Relaxed crystal structures

CsCo2S2 (I4/mmm), relaxed in r2SCAN+rVV10:
{"group": "I4/mmm", "cell": {"a": 3.727, "c": 14.637}, "sites": [["Cs", "2a", 0, 0, 0], ["Co", "4d", 0, 0.5, 0.25], ["S", "4e", 0, 0, 0.3454]]}

Cs2La2CoS5 (P3m1), relaxed in r2SCAN+rVV10:
{"group": "P3m1", "cell": {"a": 4.193, "c": 38.393}, "sites": [["S", "1a", 0, 0, 0], ["La", "1c", "2/3", "1/3", 0.0409], ["S", "1b", "1/3", "2/3", 0.0808], ["Co", "1b", "1/3", "2/3", 0.1401], ["S", "1a", 0, 0, 0.1536], ["Co", "1a", 0, 0, 0.2122], ["S", "1c", "2/3", "1/3", 0.2288], ["Cs", "1b", "1/3", "2/3", 0.2944], ["S", "1a", 0, 0, 0.3603], ["La", "1c", "2/3", "1/3", 0.4012], ["S", "1b", "1/3", "2/3", 0.4424], ["Cs", "1a", 0, 0, 0.5076], ["S", "1c", "2/3", "1/3", 0.5735], ["La", "1b", "1/3", "2/3", 0.6144], ["S", "1a", 0, 0, 0.6557], ["Cs", "1c", "2/3", "1/3", 0.7208], ["S", "1b", "1/3", "2/3", 0.7868], ["La", "1a", 0, 0, 0.8276], ["S", "1c", "2/3", "1/3", 0.8689], ["Cs", "1b", "1/3", "2/3", 0.9341]]}

Cs2La2CoS5 (Cmcm), relaxed in r2SCAN+rVV10:
{"group": "Cmcm", "cell": {"a": 4.204, "b": 15.903, "c": 18.45}, "sites": [["Cs", "4b", 0, 0.5, 0], ["Cs", "4c", 0, 0.9705, 0.25], ["La", "8f", 0, 0.2278, 0.0977], ["Co", "4c", 0, 0.7033, 0.25], ["S", "4c", 0, 0.2813, 0.25], ["S", "8f", 0, 0.619, 0.1507], ["S", "8f", 0, 0.8365, 0.0499]]}

Cs2La2CoS5 (R3m), relaxed in r2SCAN+rVV10:
{"group": "R3m", "cell": {"a": 4.191, "c": 115.02}, "sites": [["S", "3a", 0, 0, 0.6667], ["La", "3a", 0, 0, 0.0137], ["S", "3a", 0, 0, 0.3603], ["Co", "3a", 0, 0, 0.3802], ["S", "3a", 0, 0, 0.718], ["Co", "3a", 0, 0, 0.7376], ["S", "3a", 0, 0, 0.0764], ["Cs", "3a", 0, 0, 0.4316], ["S", "3a", 0, 0, 0.1202], ["La", "3a", 0, 0, 0.8005], ["S", "3a", 0, 0, 0.481], ["Cs", "3a", 0, 0, 0.1693], ["S", "3a", 0, 0, 0.5246], ["La", "3a", 0, 0, 0.8716], ["S", "3a", 0, 0, 0.2187], ["Cs", "3a", 0, 0, 0.5737], ["S", "3a", 0, 0, 0.2623], ["La", "3a", 0, 0, 0.9426], ["S", "3a", 0, 0, 0.6231], ["Cs", "3a", 0, 0, 0.3114]]}
